Relaxed structures: Fm-3m Al(111) on P-6m2 MoP(10-11)

12 cells of Al(111) on 6 of MoP(10-11), with [01-1] along [10-1-2]; the film is strained by +0.4% and −0.6% in the plane and +0.2% along its normal. The learned potential PET-MAD placed the film on the substrate, for up to three pairs of terminations. DFT then relaxed up to 6 Å on each side of the interface, with the rest of the substrate held and the rest of the film rigid, and the same atoms of each slab alone.

The interface (Al72Mo36P36), relaxed in r2SCAN+rVV10:
144
Lattice="0 8.4695 0 -9.6876 0 0 0 0 38.4" pbc="T T F"
P -6.461 1.174 6.944
P -3.232 1.174 6.944
P -0.002 1.174 6.944
P -8.075 5.409 6.944
P -4.846 5.409 6.944
P -1.617 5.409 6.944
Mo -6.46 3.618 7.454
Mo -3.231 3.618 7.454
Mo -0.002 3.618 7.454
Mo -8.075 7.853 7.454
Mo -4.846 7.853 7.454
Mo -1.617 7.853 7.454
P -8.076 2.971 9.084
P -4.847 2.971 9.084
P -1.617 2.971 9.084
P -6.461 7.205 9.084
P -3.232 7.205 9.084
P -0.003 7.205 9.084
Mo -6.46 1.138 9.444
Mo -3.231 1.138 9.444
Mo -0.002 1.138 9.444
Mo -8.075 5.373 9.444
Mo -4.846 5.373 9.444
Mo -1.617 5.373 9.444
P -8.076 0.536 11.176
P -4.847 0.536 11.176
P -1.617 0.536 11.176
P -6.461 4.771 11.176
P -3.232 4.771 11.176
P -0.003 4.771 11.176
Mo -8.074 2.959 11.534
Mo -4.845 2.959 11.534
Mo -1.616 2.959 11.534
Mo -6.46 7.194 11.534
Mo -3.23 7.194 11.534
Mo -0.001 7.194 11.534
P -6.457 2.391 13.296
P -3.231 2.391 13.293
P -0.002 2.389 13.292
P -8.074 6.624 13.293
P -4.843 6.626 13.296
P -1.616 6.626 13.292
Mo -8.071 0.579 13.627
Mo -4.847 0.578 13.625
Mo -1.616 0.58 13.614
Mo -6.457 4.814 13.628
Mo -3.23 4.815 13.617
Mo 0 4.812 13.623
P -0.006 0.017 15.345
P -6.458 0.01 15.368
P -3.229 0.035 15.351
P -8.071 4.242 15.354
P -4.838 4.257 15.355
P -1.618 4.268 15.353
Mo -6.449 2.418 15.747
Mo -3.228 2.449 15.742
Mo -0.003 2.438 15.747
Mo -8.081 6.652 15.744
Mo -1.616 6.684 15.74
Mo -4.841 6.673 15.751
P -8.07 1.723 17.474
P -4.864 1.756 17.535
P -1.588 1.869 17.544
P -9.659 5.988 17.524
P -6.474 5.964 17.482
P -3.247 6.1 17.551
Mo -3.15 0.049 17.767
Mo -8.069 4.129 17.776
Mo -4.814 4.213 17.777
Mo -1.675 4.284 17.77
Mo -6.47 8.37 17.799
Mo -0.038 8.437 17.763
Al -1.328 6.61 19.544
Al -3.565 2.349 19.592
Al -8.544 2.265 19.853
Al -6.19 3.685 19.946
Al -6.023 6.487 19.874
Al -1.282 0.822 19.964
Al -3.588 5.064 19.982
Al -8.388 7.898 19.959
Al -6.066 0.943 20.146
Al -8.525 5.159 20.111
Al -1.147 3.619 20.177
Al -3.757 7.892 20.161
Al -9.327 6.521 22.25
Al -9.281 0.856 22.268
Al -4.469 0.891 22.304
Al -2.067 2.242 22.275
Al -6.892 2.32 22.298
Al -9.286 3.702 22.332
Al -4.442 3.686 22.256
Al -6.851 5.115 22.263
Al -2.054 5.098 22.296
Al -4.479 6.509 22.311
Al -6.888 7.944 22.324
Al -2.011 7.913 22.257
Al -7.692 0.868 24.573
Al -2.848 0.868 24.573
Al -5.27 2.28 24.573
Al -0.426 2.28 24.573
Al -7.692 3.691 24.573
Al -2.848 3.691 24.573
Al -5.27 5.103 24.573
Al -0.426 5.103 24.573
Al -7.692 6.514 24.573
Al -2.848 6.514 24.573
Al -5.27 7.926 24.573
Al -0.426 7.926 24.573
Al -6.078 0.868 26.875
Al -1.234 0.868 26.875
Al -8.499 2.28 26.875
Al -3.656 2.28 26.875
Al -6.078 3.691 26.875
Al -1.234 3.691 26.875
Al -8.499 5.103 26.875
Al -3.656 5.103 26.875
Al -6.078 6.514 26.875
Al -1.234 6.514 26.875
Al -8.499 7.926 26.875
Al -3.656 7.926 26.875
Al -9.296 0.864 29.174
Al -4.452 0.864 29.174
Al -6.874 2.275 29.174
Al -2.03 2.275 29.174
Al -9.296 3.687 29.174
Al -4.452 3.687 29.174
Al -6.874 5.098 29.174
Al -2.03 5.098 29.174
Al -9.296 6.51 29.174
Al -4.452 6.51 29.174
Al -6.874 7.921 29.174
Al -2.03 7.921 29.174
Al -7.675 0.858 31.494
Al -2.831 0.858 31.494
Al -5.253 2.269 31.494
Al -0.409 2.269 31.494
Al -7.675 3.681 31.494
Al -2.831 3.681 31.494
Al -5.253 5.092 31.494
Al -0.409 5.092 31.494
Al -7.675 6.504 31.494
Al -2.831 6.504 31.494
Al -5.253 7.915 31.494
Al -0.409 7.915 31.494

The strained slab of Fm-3m Al(111) alone (Al72), relaxed in r2SCAN+rVV10:
72
Lattice="0 8.4695 0 -9.6876 0 0 0 0 25.6" pbc="T T F"
Al -6.071 0.917 6.997
Al -1.227 0.917 6.997
Al -8.493 2.328 6.997
Al -3.649 2.328 6.997
Al -6.071 3.74 6.997
Al -1.227 3.74 6.997
Al -8.493 5.152 6.997
Al -3.649 5.152 6.997
Al -6.071 6.563 6.997
Al -1.227 6.563 6.997
Al -8.493 7.975 6.997
Al -3.649 7.975 6.997
Al -9.294 0.918 9.356
Al -4.451 0.918 9.356
Al -6.873 2.329 9.356
Al -2.029 2.329 9.356
Al -9.294 3.741 9.356
Al -4.451 3.741 9.356
Al -6.873 5.152 9.356
Al -2.029 5.152 9.356
Al -9.294 6.564 9.356
Al -4.451 6.564 9.356
Al -6.873 7.975 9.356
Al -2.029 7.975 9.356
Al -7.665 0.917 11.649
Al -2.822 0.917 11.649
Al -5.244 2.329 11.649
Al -0.4 2.329 11.649
Al -7.665 3.74 11.649
Al -2.822 3.74 11.649
Al -5.244 5.152 11.649
Al -0.4 5.152 11.649
Al -7.665 6.563 11.649
Al -2.822 6.563 11.649
Al -5.244 7.975 11.649
Al -0.4 7.975 11.649
Al -6.051 0.917 13.951
Al -1.207 0.917 13.951
Al -8.473 2.329 13.951
Al -3.629 2.329 13.951
Al -6.051 3.74 13.951
Al -1.207 3.74 13.951
Al -8.473 5.152 13.951
Al -3.629 5.152 13.951
Al -6.051 6.563 13.951
Al -1.207 6.563 13.951
Al -8.473 7.975 13.951
Al -3.629 7.975 13.951
Al -9.269 0.913 16.249
Al -4.425 0.913 16.249
Al -6.847 2.324 16.249
Al -2.003 2.324 16.249
Al -9.269 3.736 16.249
Al -4.425 3.736 16.249
Al -6.847 5.147 16.249
Al -2.003 5.147 16.249
Al -9.269 6.559 16.249
Al -4.425 6.559 16.249
Al -6.847 7.97 16.249
Al -2.003 7.97 16.249
Al -7.649 0.907 18.569
Al -2.805 0.907 18.569
Al -5.227 2.318 18.569
Al -0.383 2.318 18.569
Al -7.649 3.73 18.569
Al -2.805 3.73 18.569
Al -5.227 5.141 18.569
Al -0.383 5.141 18.569
Al -7.649 6.553 18.569
Al -2.805 6.553 18.569
Al -5.227 7.965 18.569
Al -0.383 7.965 18.569
